Relaxed structures from a DFT study of Sc in place of Al paired with Sc in place of Al at the 180° domain wall on (10-10) in wurtzite AlN

They can include metastable forms and reference structures, such as a clean host or a free molecule. Learned potentials proposed many of the starting structures, and made any amorphous part.

The defect with the wall at one place (Al106N108Sc2), relaxed in r2SCAN+rVV10:
216
Lattice="9.9454 0 0 0 9.3111 0 -0.0006 1.5534 24.2525" pbc="T T T"
N 2.725 2.24 0.931
Al 4.644 2.241 0.939
N 7.696 2.241 0.934
Al 9.615 2.241 0.938
N 2.725 5.349 0.931
Al 4.644 5.347 0.939
N 7.696 5.347 0.934
Al 9.615 5.348 0.938
N 2.725 8.449 0.934
Al 4.644 8.449 0.941
N 7.696 8.449 0.936
Al 9.615 8.449 0.941
N 0.254 0.69 1.803
Al 2.141 0.689 1.791
N 5.227 0.69 1.805
Al 7.114 0.69 1.795
N 0.254 3.794 1.795
Al 2.14 3.794 1.781
N 5.228 3.794 1.799
Al 7.113 3.794 1.79
N 0.254 6.898 1.803
Al 2.141 6.899 1.792
N 5.227 6.898 1.805
Al 7.114 6.898 1.795
N 2.732 0.69 3.586
Al 4.627 0.691 3.596
N 7.705 0.69 3.592
Al 9.599 0.691 3.593
N 2.734 3.794 3.568
Al 4.627 3.794 3.588
N 7.704 3.794 3.586
Al 9.596 3.794 3.583
N 2.732 6.898 3.587
Al 4.627 6.897 3.596
N 7.705 6.898 3.592
Al 9.599 6.898 3.594
N 0.244 2.248 4.471
N 5.22 2.245 4.478
Al 7.116 2.245 4.479
Al 2.143 2.25 4.46
N 0.244 5.341 4.471
Al 2.143 5.338 4.461
N 5.22 5.343 4.479
Al 7.116 5.344 4.479
N 0.247 8.45 4.478
Al 2.145 8.45 4.478
N 5.217 8.45 4.484
Al 7.116 8.45 4.483
N 2.733 2.261 6.238
N 2.733 5.328 6.238
Al 4.627 2.248 6.267
N 7.703 2.249 6.271
Al 9.599 2.255 6.259
Al 4.627 5.341 6.267
N 7.703 5.339 6.271
Al 9.599 5.334 6.26
N 2.725 8.45 6.277
Al 4.627 8.45 6.276
N 7.709 8.45 6.274
Al 9.605 8.45 6.269
N 0.238 0.708 7.142
Al 2.138 0.723 7.13
N 0.238 6.881 7.142
Al 2.138 6.866 7.13
N 5.228 0.694 7.153
Al 7.116 0.694 7.157
N 0.247 3.794 7.171
Al 2.148 3.794 7.163
N 5.213 3.794 7.177
Al 7.112 3.794 7.173
N 5.228 6.894 7.153
Al 7.116 6.895 7.157
Al 4.65 0.737 8.941
Al 9.578 0.708 8.927
N 2.781 0.838 8.872
N 2.781 6.751 8.872
Al 4.65 6.852 8.941
Al 9.578 6.881 8.927
N 7.671 0.693 8.961
N 2.727 3.794 8.963
Al 4.624 3.794 8.973
N 7.708 3.795 8.965
Al 9.602 3.794 8.965
N 7.671 6.896 8.961
N 0.206 8.45 9.728
Sc 2.259 8.45 9.846
Al 7.056 8.45 9.849
N 0.232 2.239 9.871
Al 2.133 2.27 9.858
N 5.231 2.256 9.879
Al 7.117 2.25 9.866
Al 2.133 5.319 9.858
N 5.231 5.333 9.879
Al 7.117 5.339 9.866
N 0.232 5.35 9.871
N 5.117 8.45 9.866
N 7.709 2.243 11.663
N 2.742 2.251 11.658
Al 4.625 2.255 11.672
Al 9.599 2.268 11.684
N 2.742 5.338 11.658
Al 4.625 5.335 11.672
N 7.709 5.346 11.663
Al 9.599 5.321 11.684
Al 4.634 8.45 11.729
N 7.558 8.45 11.662
Sc 9.623 8.45 11.7
N 2.745 8.45 11.851
Al 2.151 3.795 12.542
N 5.212 3.795 12.55
Al 7.128 3.795 12.539
Al 7.087 6.878 12.545
Al 7.087 10.022 12.545
N 0.285 0.821 12.634
N 0.235 3.795 12.551
N 0.285 6.768 12.634
Al 2.189 6.853 12.616
N 5.181 6.874 12.567
Al 2.189 10.048 12.616
N 5.181 10.027 12.567
Al 0.334 3.795 14.433
N 2.256 3.795 14.425
Al 5.315 3.795 14.429
N 7.235 3.795 14.417
Al 5.301 6.891 14.445
N 7.224 6.895 14.421
Al 5.301 10.01 14.445
N 7.224 10.006 14.421
Al 0.36 6.871 14.483
N 2.274 6.886 14.486
Al 0.36 10.03 14.483
N 2.274 10.015 14.486
Al 7.812 2.245 15.29
Al 2.847 2.259 15.316
N 4.732 2.253 15.311
N 9.696 2.259 15.329
Al 2.847 5.331 15.317
N 4.732 5.337 15.311
Al 7.812 5.345 15.291
N 9.696 5.331 15.33
Al 2.851 8.45 15.314
N 4.735 8.45 15.306
Al 7.811 8.45 15.281
N 9.704 8.45 15.3
Al 5.33 2.246 17.101
N 7.221 2.244 17.089
Al 0.354 2.252 17.112
N 2.249 2.251 17.107
Al 0.354 5.339 17.112
N 2.249 5.339 17.107
Al 5.33 5.344 17.101
N 7.221 5.346 17.089
Al 0.354 8.45 17.101
N 2.248 8.451 17.104
Al 5.332 8.451 17.097
N 7.226 8.451 17.083
Al 2.84 3.795 17.999
N 4.737 3.795 17.99
Al 7.809 3.795 17.983
N 9.704 3.795 18.001
Al 2.838 6.897 17.987
N 4.736 6.899 17.982
Al 7.811 6.899 17.977
N 9.708 6.898 17.986
Al 2.838 10.004 17.986
N 4.736 10.003 17.982
Al 7.811 10.003 17.977
N 9.708 10.003 17.985
Al 0.35 3.795 19.786
N 2.248 3.795 19.785
Al 5.324 3.795 19.779
N 7.22 3.795 19.774
Al 0.35 6.899 19.777
N 2.248 6.898 19.777
Al 5.324 6.899 19.774
N 7.221 6.899 19.77
Al 0.351 10.002 19.777
N 2.248 10.003 19.776
Al 5.324 10.003 19.774
N 7.221 10.002 19.769
Al 2.841 2.242 20.663
N 4.735 2.242 20.665
Al 7.813 2.242 20.658
N 9.706 2.241 20.667
Al 2.841 5.348 20.663
N 4.735 5.348 20.665
Al 7.813 5.348 20.658
N 9.706 5.349 20.668
Al 2.84 8.451 20.659
N 4.735 8.451 20.662
Al 7.813 8.451 20.656
N 9.707 8.451 20.664
N 7.212 2.243 22.449
N 7.212 5.348 22.449
N 2.239 8.452 22.449
N 7.212 8.451 22.447
Al 0.353 2.242 22.462
N 2.239 2.242 22.451
Al 5.326 2.243 22.46
Al 0.353 5.348 22.462
N 2.239 5.348 22.452
Al 5.326 5.348 22.46
Al 0.353 8.451 22.459
Al 5.326 8.451 22.458
Al 2.824 3.794 23.311
N 4.743 3.795 23.316
Al 7.795 3.795 23.311
N 9.714 3.795 23.317
Al 2.824 6.901 23.311
N 4.743 6.9 23.317
Al 7.795 6.9 23.311
N 9.714 6.901 23.317
Al 2.824 10.002 23.313
N 4.743 10.002 23.318
Al 7.795 10.002 23.313
N 9.714 10.002 23.319

The defect with the wall at one place (Al106N108Sc2), relaxed in r2SCAN+rVV10:
216
Lattice="9.9454 0 0 0 9.3111 0 -0.0006 1.5534 24.2525" pbc="T T T"
N 2.725 2.24 0.93
Al 4.644 2.241 0.938
N 7.697 2.241 0.934
Al 9.615 2.241 0.938
N 2.725 5.349 0.93
Al 4.644 5.347 0.938
N 7.697 5.347 0.935
Al 9.615 5.348 0.938
N 2.725 8.449 0.934
Al 4.644 8.449 0.941
N 7.697 8.449 0.936
Al 9.615 8.449 0.941
N 0.255 0.69 1.803
Al 2.142 0.689 1.791
N 5.228 0.69 1.804
Al 7.114 0.69 1.795
N 0.254 3.794 1.795
Al 2.141 3.794 1.78
N 5.228 3.794 1.798
Al 7.114 3.794 1.79
N 0.255 6.898 1.803
Al 2.142 6.899 1.791
N 5.228 6.898 1.805
Al 7.114 6.898 1.796
N 2.733 0.69 3.586
Al 4.628 0.691 3.595
N 7.705 0.69 3.592
Al 9.6 0.691 3.594
N 2.735 3.794 3.567
Al 4.628 3.794 3.587
N 7.705 3.794 3.586
Al 9.597 3.794 3.583
N 2.733 6.898 3.587
Al 4.628 6.897 3.596
N 7.705 6.898 3.593
Al 9.6 6.898 3.594
N 0.245 2.248 4.471
N 5.221 2.245 4.478
Al 7.117 2.245 4.479
Al 2.143 2.251 4.46
N 0.245 5.341 4.471
Al 2.143 5.338 4.46
N 5.221 5.343 4.478
Al 7.117 5.344 4.48
N 0.248 8.45 4.479
Al 2.146 8.45 4.477
N 5.218 8.45 4.484
Al 7.117 8.45 4.483
N 2.734 2.262 6.237
N 2.734 5.327 6.237
Al 4.628 2.248 6.266
N 7.705 2.25 6.272
Al 9.6 2.255 6.26
Al 4.628 5.34 6.266
N 7.705 5.339 6.272
Al 9.6 5.333 6.26
N 2.727 8.45 6.277
Al 4.628 8.45 6.275
N 7.711 8.45 6.274
Al 9.607 8.45 6.269
N 0.24 0.708 7.143
Al 2.14 0.724 7.129
N 0.24 6.88 7.143
Al 2.14 6.865 7.129
N 5.23 0.695 7.153
Al 7.118 0.694 7.158
N 0.249 3.794 7.173
Al 2.15 3.794 7.164
N 5.215 3.794 7.178
Al 7.114 3.794 7.176
N 5.23 6.894 7.153
Al 7.119 6.895 7.158
Al 4.651 0.739 8.939
Al 9.579 0.709 8.925
N 2.784 0.842 8.871
N 2.784 6.747 8.871
Al 4.652 6.85 8.939
Al 9.579 6.88 8.926
N 7.672 0.693 8.963
N 2.728 3.794 8.963
Al 4.625 3.795 8.973
N 7.71 3.795 8.968
Al 9.603 3.795 8.966
N 7.672 6.896 8.963
N 0.21 8.45 9.725
Sc 2.266 8.45 9.843
N 0.234 2.239 9.873
Al 2.138 2.271 9.863
N 5.233 2.256 9.88
Al 7.121 2.25 9.874
Al 2.138 5.318 9.863
N 5.233 5.333 9.88
Al 7.121 5.339 9.874
N 0.234 5.35 9.873
N 5.116 8.45 9.864
Al 7.059 8.45 9.855
N 7.705 2.243 11.671
N 2.738 2.25 11.662
Al 4.631 2.252 11.669
Al 9.606 2.269 11.683
N 2.738 5.339 11.662
Al 4.631 5.337 11.669
N 7.705 5.346 11.671
Al 9.606 5.32 11.683
Sc 9.628 8.45 11.688
Al 4.643 8.45 11.723
N 7.552 8.45 11.666
N 2.735 8.45 11.845
N 0.249 3.795 12.581
Al 2.14 3.795 12.569
N 5.22 3.795 12.575
Al 7.113 3.795 12.567
Al 2.168 6.853 12.634
N 5.195 6.875 12.591
Al 7.08 6.88 12.577
Al 2.168 10.047 12.634
N 5.195 10.025 12.591
Al 7.08 10.021 12.577
N 0.294 0.819 12.661
N 0.294 6.77 12.661
N 2.737 3.795 14.368
Al 4.629 3.795 14.376
N 7.716 3.795 14.359
Al 9.604 3.795 14.384
N 2.749 6.88 14.421
Al 4.627 6.89 14.397
N 7.712 6.895 14.363
Al 9.602 6.87 14.417
N 2.749 10.021 14.421
Al 4.627 10.011 14.397
N 7.712 10.006 14.363
Al 9.602 10.03 14.417
Al 7.133 2.248 15.237
N 5.218 2.251 15.245
N 5.218 5.338 15.245
Al 7.133 5.341 15.237
N 0.234 8.45 15.244
Al 2.16 8.45 15.248
N 5.217 8.45 15.238
Al 7.134 8.45 15.231
N 0.231 2.262 15.28
Al 2.151 2.256 15.262
N 0.231 5.328 15.281
Al 2.151 5.333 15.263
N 2.256 2.249 17.134
Al 5.313 2.246 17.121
N 7.233 2.244 17.114
Al 0.337 2.25 17.146
Al 0.337 5.34 17.146
N 2.256 5.341 17.135
Al 5.313 5.344 17.122
N 7.233 5.346 17.114
Al 0.337 8.45 17.126
N 2.254 8.45 17.123
Al 5.314 8.45 17.117
N 7.234 8.45 17.109
Al 2.844 3.795 17.991
N 4.73 3.795 17.989
Al 7.812 3.795 17.98
N 9.695 3.795 18.009
Al 2.841 6.899 17.978
N 4.728 6.899 17.982
Al 7.813 6.899 17.974
N 9.699 6.9 17.992
Al 2.841 10.003 17.978
N 4.728 10.002 17.981
Al 7.813 10.002 17.973
N 9.699 10.001 17.991
Al 0.353 3.795 19.793
N 2.248 3.795 19.784
Al 5.325 3.795 19.782
N 7.219 3.795 19.775
Al 0.353 6.9 19.783
N 2.248 6.899 19.775
Al 5.325 6.899 19.776
N 7.22 6.899 19.77
Al 0.352 10.001 19.783
N 2.248 10.002 19.774
Al 5.325 10.002 19.776
N 7.22 10.002 19.77
Al 2.839 2.241 20.66
N 4.734 2.242 20.663
Al 7.811 2.242 20.657
N 9.706 2.24 20.669
Al 2.839 5.349 20.66
N 4.734 5.348 20.663
Al 7.811 5.348 20.657
N 9.706 5.349 20.669
Al 2.839 8.451 20.657
N 4.734 8.451 20.661
Al 7.811 8.451 20.655
N 9.705 8.451 20.666
N 7.212 2.242 22.449
N 7.212 5.348 22.449
N 2.239 8.452 22.448
N 7.212 8.451 22.448
Al 0.353 2.242 22.463
N 2.239 2.242 22.451
Al 5.326 2.242 22.459
Al 0.353 5.348 22.463
N 2.239 5.348 22.451
Al 5.326 5.348 22.459
Al 0.353 8.451 22.461
Al 5.326 8.451 22.458
Al 2.824 3.794 23.31
N 4.743 3.795 23.315
Al 7.795 3.795 23.311
N 9.714 3.795 23.317
Al 2.825 6.901 23.31
N 4.743 6.9 23.316
Al 7.795 6.9 23.311
N 9.714 6.9 23.318
Al 2.824 10.002 23.312
N 4.743 10.002 23.317
Al 7.795 10.002 23.313
N 9.714 10.002 23.32
